Relaxed structures from a DFT study of C2H6 adsorbed on bare bixbyite Y2O3(111)

They can include metastable forms and reference structures, such as a clean host or a free molecule. Learned potentials proposed many of the starting structures, and made any amorphous part.

A slab (C2H6O72Y48), relaxed in r2SCAN+rVV10 with the first 40 atoms held:
128
Lattice="14.9658 0 0 -7.4829 12.9608 0 0 0 29" pbc="T T F"
O -0.028 6.558 5
O -1.793 9.699 5
O 1.81 9.658 5.001
O 3.585 6.307 5.317
O -3.818 6.697 5.316
O 0.222 12.912 5.317
O 9.199 3.11 5.449
O 7.665 6.412 5.45
O 10.955 0.029 5.457
O 5.573 3.434 5.451
O 2.027 3.454 5.459
O 9.457 9.473 5.458
Y 7.277 2.026 5.811
Y 9.565 5.29 5.811
Y 5.596 5.64 5.811
Y -0.003 8.639 5.75
Y -1.866 5.791 5.893
Y 3.393 8.45 5.894
Y -1.538 11.675 5.894
Y 11.103 2.109 6.04
Y 3.754 2.286 6.041
Y 1.62 5.535 6.039
Y 7.582 8.562 6.041
Y -3.504 8.785 6.039
Y 1.873 11.597 6.039
Y 0.318 2.337 6.259
Y -5.621 11.512 6.259
Y 5.294 12.068 6.259
O 1.976 0.774 6.368
O 13.301 1.325 6.368
O 7.161 10.857 6.368
O 5.379 0.816 6.641
O 11.563 4.25 6.64
O 5.496 7.889 6.642
O -0.355 4.382 6.806
O 3.86 10.463 6.805
O -3.515 11.072 6.805
O -1.696 7.598 7.076
O 1.743 7.694 7.076
O -0.058 10.624 7.076
O 7.555 2.28 7.978
O 5.683 5.274 7.977
O 9.208 5.402 7.979
O 10.995 1.898 8.213
O 3.625 2.482 8.213
O 7.819 8.574 8.215
O 0.29 2.111 8.44
O 2.005 5.128 8.357
O -4.048 8.654 8.359
O -5.803 11.649 8.44
O 2.033 12.135 8.357
O 5.505 12.157 8.439
Y 2.134 0.876 8.837
Y 5.577 1.338 8.809
Y 13.135 1.412 8.832
Y 11.012 4.16 8.808
Y 5.849 7.456 8.81
Y 7.17 10.669 8.835
Y -0.004 4.323 9.019
Y 7.48 4.318 9.016
Y -3.744 10.798 9.018
Y 3.739 10.799 9.016
Y 9.109 1.181 9.225
Y 3.949 4.477 9.218
Y 1.824 7.226 9.204
Y 9.382 7.299 9.225
Y -2.139 7.759 9.202
Y 0.306 10.929 9.2
O -0.299 6.525 9.603
O 1.973 9.446 9.591
O -1.686 9.946 9.599
O -2.014 3.508 9.676
O 5.444 9.463 9.679
O -3.441 12.944 9.68
O 7.141 0.062 9.821
O 11.334 6.153 9.822
O 3.966 6.739 9.821
O 5.756 3.235 10.053
O 9.282 3.364 10.057
O 7.406 6.354 10.057
O 13.217 0.943 10.959
O 1.688 1.035 10.964
O 7.532 10.973 10.962
O 0.345 4.256 11.233
O -3.976 10.526 11.232
O 3.62 11.133 11.23
O 9.462 0.746 11.394
O 3.4 4.377 11.374
O 9.578 7.82 11.395
O 1.66 7.321 11.639
O -1.982 7.861 11.68
O 0.314 10.739 11.671
Y -0.321 6.301 11.793
Y 2.182 9.529 11.77
Y -1.869 10.084 11.778
Y 7.377 0.075 11.994
Y -1.629 3.099 11.988
Y 11.202 6.351 11.993
Y 3.849 6.522 11.996
Y 5.601 9.998 11.997
Y -3.987 12.813 11.998
Y 11.565 0.185 12.139
Y 1.86 2.85 12.143
Y 9.013 9.922 12.141
Y 9.363 2.996 12.223
Y 5.391 3.347 12.219
Y 7.678 6.608 12.223
Y 14.963 -0.001 12.287
O 7.292 2.224 12.586
O -2.042 5.175 12.579
O 9.383 5.203 12.589
O 5.754 5.524 12.59
O 4 8.603 12.584
O -1.982 12.124 12.58
O 3.808 1.941 12.726
O 11.374 2.328 12.719
O 7.253 8.684 12.721
O 0.019 2.082 13.042
O -5.698 11.896 13.039
O 5.665 11.939 13.037
H 1.959 5.171 13.399
H -0.356 5.505 14.415
H 0.606 7.02 14.422
C 1.806 5.212 14.487
C 0.541 5.996 14.811
H 1.74 4.186 14.861
H 2.695 5.668 14.93
H 0.396 6.082 15.887

A slab (C2H6O72Y48), relaxed in r2SCAN+rVV10 with the first 40 atoms held:
128
Lattice="14.9658 0 0 -7.4829 12.9608 0 0 0 29" pbc="T T F"
O -0.028 6.558 5
O -1.793 9.699 5
O 1.81 9.658 5.001
O 3.585 6.307 5.317
O -3.818 6.697 5.316
O 0.222 12.912 5.317
O 9.199 3.11 5.449
O 7.665 6.412 5.45
O 10.955 0.029 5.457
O 5.573 3.434 5.451
O 2.027 3.454 5.459
O 9.457 9.473 5.458
Y 7.277 2.026 5.811
Y 9.565 5.29 5.811
Y 5.596 5.64 5.811
Y -0.003 8.639 5.75
Y -1.866 5.791 5.893
Y 3.393 8.45 5.894
Y -1.538 11.675 5.894
Y 11.103 2.109 6.04
Y 3.754 2.286 6.041
Y 1.62 5.535 6.039
Y 7.582 8.562 6.041
Y -3.504 8.785 6.039
Y 1.873 11.597 6.039
Y 0.318 2.337 6.259
Y -5.621 11.512 6.259
Y 5.294 12.068 6.259
O 1.976 0.774 6.368
O 13.301 1.325 6.368
O 7.161 10.857 6.368
O 5.379 0.816 6.641
O 11.563 4.25 6.64
O 5.496 7.889 6.642
O -0.355 4.382 6.806
O 3.86 10.463 6.805
O -3.515 11.072 6.805
O -1.696 7.598 7.076
O 1.743 7.694 7.076
O -0.058 10.624 7.076
O 7.555 2.28 7.977
O 5.681 5.274 7.978
O 9.209 5.402 7.979
O 10.995 1.898 8.213
O 3.625 2.483 8.214
O 7.818 8.573 8.215
O 0.289 2.11 8.439
O 2.006 5.128 8.357
O -4.049 8.653 8.359
O -5.803 11.65 8.44
O 2.033 12.136 8.357
O 5.505 12.157 8.438
Y 2.135 0.877 8.84
Y 5.577 1.338 8.808
Y 13.134 1.412 8.832
Y 11.013 4.161 8.809
Y 5.847 7.455 8.812
Y 7.17 10.668 8.834
Y 0 4.318 9.02
Y 7.481 4.319 9.013
Y -3.745 10.798 9.017
Y 3.739 10.8 9.016
Y 9.109 1.181 9.225
Y 3.948 4.477 9.223
Y 1.826 7.226 9.204
Y 9.381 7.298 9.227
Y -2.142 7.76 9.201
Y 0.306 10.93 9.199
O -0.3 6.521 9.598
O 1.974 9.447 9.589
O -1.686 9.947 9.596
O -2.012 3.51 9.678
O 5.443 9.463 9.678
O -3.44 12.943 9.678
O 7.141 0.064 9.821
O 11.334 6.152 9.823
O 3.964 6.736 9.827
O 5.758 3.236 10.052
O 9.282 3.364 10.056
O 7.405 6.354 10.058
O 13.216 0.942 10.957
O 1.692 1.044 10.968
O 7.534 10.971 10.96
O 0.352 4.254 11.236
O -3.976 10.525 11.23
O 3.62 11.133 11.229
O 9.463 0.747 11.394
O 3.4 4.374 11.383
O 9.58 7.819 11.397
O 1.651 7.327 11.636
O -1.983 7.862 11.672
O 0.315 10.741 11.667
Y -0.323 6.301 11.779
Y 2.182 9.53 11.77
Y -1.868 10.084 11.775
Y 7.377 0.075 11.993
Y -1.628 3.102 11.992
Y 11.205 6.35 11.995
Y 3.841 6.518 12.007
Y 5.6 9.996 11.996
Y -3.985 12.812 11.994
Y 11.566 0.186 12.139
Y 9.014 9.921 12.142
Y 1.864 2.852 12.162
Y 9.364 2.997 12.222
Y 5.398 3.347 12.215
Y 7.678 6.608 12.225
Y 7.479 12.958 12.281
O 7.296 2.224 12.587
O -2.032 5.182 12.583
O 9.384 5.203 12.589
O 5.753 5.526 12.594
O 3.999 8.602 12.583
O -1.98 12.121 12.58
O 3.824 1.933 12.719
O 11.375 2.33 12.718
O 7.253 8.684 12.721
O 0.01 2.074 13.04
O -5.697 11.897 13.037
O 5.666 11.937 13.034
H 1.834 5.393 13.452
C 2.011 5.38 14.537
H 2.932 3.4 14.659
H 2.931 5.94 14.738
H 1.166 3.397 14.867
H 1.192 5.942 14.993
C 2.084 3.956 15.077
H 2.222 3.956 16.158

A slab (C2H6O72Y48), relaxed in r2SCAN+rVV10 with the first 40 atoms held:
128
Lattice="14.9658 0 0 -7.4829 12.9608 0 0 0 29" pbc="T T F"
O -0.028 6.558 5
O -1.793 9.699 5
O 1.81 9.658 5.001
O 3.585 6.307 5.317
O -3.818 6.697 5.316
O 0.222 12.912 5.317
O 9.199 3.11 5.449
O 7.665 6.412 5.45
O 10.955 0.029 5.457
O 5.573 3.434 5.451
O 2.027 3.454 5.459
O 9.457 9.473 5.458
Y 7.277 2.026 5.811
Y 9.565 5.29 5.811
Y 5.596 5.64 5.811
Y -0.003 8.639 5.75
Y -1.866 5.791 5.893
Y 3.393 8.45 5.894
Y -1.538 11.675 5.894
Y 11.103 2.109 6.04
Y 3.754 2.286 6.041
Y 1.62 5.535 6.039
Y 7.582 8.562 6.041
Y -3.504 8.785 6.039
Y 1.873 11.597 6.039
Y 0.318 2.337 6.259
Y -5.621 11.512 6.259
Y 5.294 12.068 6.259
O 1.976 0.774 6.368
O 13.301 1.325 6.368
O 7.161 10.857 6.368
O 5.379 0.816 6.641
O 11.563 4.25 6.64
O 5.496 7.889 6.642
O -0.355 4.382 6.806
O 3.86 10.463 6.805
O -3.515 11.072 6.805
O -1.696 7.598 7.076
O 1.743 7.694 7.076
O -0.058 10.624 7.076
O 7.551 2.283 7.977
O 5.677 5.274 7.979
O 9.207 5.403 7.977
O 10.997 1.899 8.213
O 3.626 2.485 8.215
O 7.818 8.574 8.214
O 0.289 2.11 8.44
O 2.007 5.128 8.359
O -4.051 8.653 8.357
O -5.804 11.65 8.438
O 2.032 12.134 8.357
O 5.505 12.157 8.439
Y 2.136 0.876 8.834
Y 5.58 1.337 8.812
Y 13.132 1.411 8.84
Y 11.012 4.161 8.807
Y 5.849 7.457 8.809
Y 7.17 10.669 8.832
Y -0.002 4.319 9.017
Y 7.479 4.32 9.013
Y -3.746 10.799 9.016
Y 3.737 10.803 9.019
Y 9.109 1.181 9.222
Y 3.948 4.476 9.227
Y 1.827 7.227 9.201
Y 9.382 7.298 9.225
Y -2.143 7.761 9.199
Y 0.305 10.929 9.204
O -0.295 6.528 9.597
O 1.979 9.441 9.598
O -1.692 9.947 9.589
O -2.012 3.511 9.678
O 5.443 9.465 9.678
O -3.44 12.943 9.678
O 7.144 0.065 9.826
O 11.334 6.152 9.821
O 3.965 6.74 9.824
O 5.754 3.237 10.058
O 9.278 3.369 10.051
O 7.405 6.356 10.056
O 13.209 0.944 10.968
O 1.692 1.039 10.96
O 7.535 10.975 10.958
O 0.35 4.256 11.23
O -3.976 10.53 11.229
O 3.617 11.14 11.235
O 9.471 0.758 11.383
O 3.398 4.387 11.397
O 9.581 7.822 11.394
O 0.304 10.728 11.634
O 1.659 7.314 11.672
O -1.983 7.864 11.667
Y -0.323 6.302 11.775
Y 2.181 9.532 11.779
Y -1.868 10.085 11.77
Y 7.393 0.068 12.006
Y -1.626 3.105 11.994
Y 11.206 6.352 11.993
Y 3.858 6.53 11.996
Y 5.604 10.001 11.992
Y -3.981 12.813 11.997
Y 1.861 2.846 12.142
Y 9.015 9.924 12.139
Y 11.557 0.19 12.161
Y 9.361 3.002 12.214
Y 5.397 3.346 12.224
Y 7.682 6.612 12.223
Y 14.964 -0.001 12.281
O 7.297 2.22 12.593
O -2.031 5.186 12.58
O 9.385 5.207 12.587
O 5.761 5.526 12.589
O 4.004 8.611 12.584
O -1.973 12.123 12.583
O 3.813 1.94 12.721
O 11.373 2.347 12.717
O 7.254 8.687 12.719
O 0.022 2.079 13.037
O -5.694 11.899 13.035
O 5.675 11.934 13.041
H 1.907 11.851 13.436
C 1.828 11.987 14.524
H 10.517 0.845 14.667
H 0.867 12.47 14.736
H 3.957 12.298 14.865
H 1.783 10.987 14.962
C 3.001 12.789 15.076
H 2.924 12.896 16.158

A slab (C2H6O72Y48), relaxed in r2SCAN+rVV10 with the first 40 atoms held:
128
Lattice="14.9658 0 0 -7.4829 12.9608 0 0 0 29" pbc="T T F"
O -0.028 6.558 5
O -1.793 9.699 5
O 1.81 9.658 5.001
O 3.585 6.307 5.317
O -3.818 6.697 5.316
O 0.222 12.912 5.317
O 9.199 3.11 5.449
O 7.665 6.412 5.45
O 10.955 0.029 5.457
O 5.573 3.434 5.451
O 2.027 3.454 5.459
O 9.457 9.473 5.458
Y 7.277 2.026 5.811
Y 9.565 5.29 5.811
Y 5.596 5.64 5.811
Y -0.003 8.639 5.75
Y -1.866 5.791 5.893
Y 3.393 8.45 5.894
Y -1.538 11.675 5.894
Y 11.103 2.109 6.04
Y 3.754 2.286 6.041
Y 1.62 5.535 6.039
Y 7.582 8.562 6.041
Y -3.504 8.785 6.039
Y 1.873 11.597 6.039
Y 0.318 2.337 6.259
Y -5.621 11.512 6.259
Y 5.294 12.068 6.259
O 1.976 0.774 6.368
O 13.301 1.325 6.368
O 7.161 10.857 6.368
O 5.379 0.816 6.641
O 11.563 4.25 6.64
O 5.496 7.889 6.642
O -0.355 4.382 6.806
O 3.86 10.463 6.805
O -3.515 11.072 6.805
O -1.696 7.598 7.076
O 1.743 7.694 7.076
O -0.058 10.624 7.076
O 7.554 2.281 7.978
O 5.681 5.274 7.978
O 9.208 5.402 7.979
O 10.994 1.897 8.213
O 3.625 2.483 8.214
O 7.819 8.574 8.215
O 0.289 2.11 8.438
O 2.006 5.129 8.357
O -4.048 8.654 8.359
O -5.803 11.65 8.44
O 2.033 12.135 8.358
O 5.504 12.157 8.439
Y 2.134 0.877 8.839
Y 5.577 1.339 8.809
Y 13.133 1.412 8.832
Y 11.011 4.16 8.808
Y 5.85 7.456 8.811
Y 7.17 10.669 8.835
Y -0.004 4.319 9.016
Y 7.48 4.319 9.016
Y -3.745 10.799 9.018
Y 3.739 10.799 9.017
Y 9.109 1.181 9.225
Y 3.948 4.477 9.222
Y 1.826 7.225 9.203
Y 9.383 7.299 9.226
Y -2.14 7.76 9.202
Y 0.307 10.929 9.201
O -0.297 6.524 9.599
O 1.974 9.444 9.593
O -1.686 9.948 9.598
O -2.015 3.508 9.676
O 5.444 9.463 9.678
O -3.441 12.944 9.679
O 7.14 0.063 9.821
O 11.335 6.152 9.822
O 3.965 6.739 9.825
O 5.755 3.235 10.055
O 9.281 3.364 10.056
O 7.408 6.355 10.056
O 13.217 0.943 10.959
O 1.69 1.043 10.966
O 7.534 10.974 10.961
O 0.345 4.249 11.224
O -3.975 10.526 11.231
O 3.619 11.133 11.23
O 9.462 0.747 11.394
O 3.399 4.38 11.385
O 9.582 7.82 11.396
O 1.658 7.318 11.651
O -1.979 7.861 11.674
O 0.315 10.74 11.669
Y -0.32 6.296 11.782
Y 2.182 9.529 11.773
Y -1.868 10.085 11.777
Y 7.377 0.076 11.994
Y -1.628 3.101 11.991
Y 11.207 6.35 11.995
Y 3.851 6.522 12
Y 5.602 9.998 11.997
Y -3.987 12.815 11.996
Y 11.566 0.186 12.139
Y 9.014 9.923 12.141
Y 1.858 2.858 12.151
Y 9.363 2.997 12.223
Y 5.393 3.349 12.22
Y 7.683 6.61 12.223
Y 14.964 0 12.285
O 7.293 2.225 12.587
O -2.031 5.18 12.583
O 9.387 5.203 12.588
O 5.761 5.527 12.586
O 4.002 8.604 12.583
O -1.981 12.124 12.579
O 3.812 1.939 12.725
O 11.374 2.329 12.718
O 7.255 8.685 12.72
O 0.016 2.079 13.043
O -5.697 11.897 13.037
O 5.666 11.939 13.035
H 1.699 5.258 13.488
C 1.611 4.978 14.55
H 0.867 4.179 14.624
H 3.337 3.642 14.659
H 3.723 5.338 14.993
C 2.963 4.562 15.122
H 1.209 5.852 15.067
H 2.88 4.364 16.191
